Relaxed point defects in W2Ru5GeB2 (P4/mbm)

Each is one defect in a periodic cell, named by the atoms that it adds and removes. Nearby atoms may have rearranged, and its site needn't be the most stable one. Unless it was free, the lattice is the bulk crystal's, which may come from another functional.

One interstitial H atom (B12Ge6HRu30W12), relaxed in r2SCAN with the lattice free:
61
Lattice="0 0 8.6513 9.2757 -0.0046 0 -0.0046 9.279 0" pbc="T T T"
W 7.618 2.975 0.005
W 6.275 7.608 0.003
Ru 7.284 0.613 1.437
Ru 0.595 1.98 1.437
Ru 5.244 2.637 1.437
Ru 2.658 3.983 1.437
Ru 9.259 4.629 1.437
Ru 6.602 5.217 1.437
Ru 4.044 6.592 1.437
H 1.105 7.145 1.437
Ru 8.577 7.315 1.437
Ru 1.966 8.74 1.437
Ru 4.627 9.252 1.437
Ge 9.252 0.006 2.89
B 5.784 1.139 2.881
W 2.982 1.631 2.876
W 7.618 2.975 2.869
B 1.151 3.47 2.878
Ge 4.633 4.614 2.878
B 8.102 5.781 2.879
W 6.275 7.608 2.871
B 3.46 8.087 2.875
W 1.692 6.22 2.979
Ru 7.287 0.6 4.324
Ru 0.609 1.964 4.323
Ru 5.244 2.64 4.322
Ru 2.659 4.01 4.32
Ru 9.271 4.623 4.323
Ru 6.609 5.232 4.324
Ru 4.021 6.591 4.323
Ru 8.663 7.282 4.313
Ru 1.962 8.647 4.316
Ru 4.627 9.256 4.32
B 5.783 1.14 5.762
W 2.982 1.618 5.762
W 7.612 2.97 5.762
B 1.156 3.458 5.762
Ge 4.639 4.614 5.762
B 8.103 5.79 5.762
W 1.645 6.274 5.762
W 6.285 7.615 5.762
B 3.466 8.101 5.762
Ge 9.262 9.262 5.762
Ru 7.287 0.6 7.2
Ru 0.609 1.964 7.201
Ru 5.244 2.64 7.203
Ru 2.659 4.01 7.205
Ru 9.271 4.623 7.201
Ru 6.609 5.232 7.201
Ru 4.021 6.591 7.202
Ru 8.663 7.282 7.212
Ru 1.962 8.647 7.209
Ru 4.627 9.256 7.204
W 1.692 6.22 8.546
Ge 9.252 0.006 8.635
B 5.784 1.139 8.644
W 2.982 1.631 8.649
B 1.151 3.47 8.647
Ge 4.633 4.614 8.647
B 8.102 5.781 8.645
B 3.46 8.087 8.649
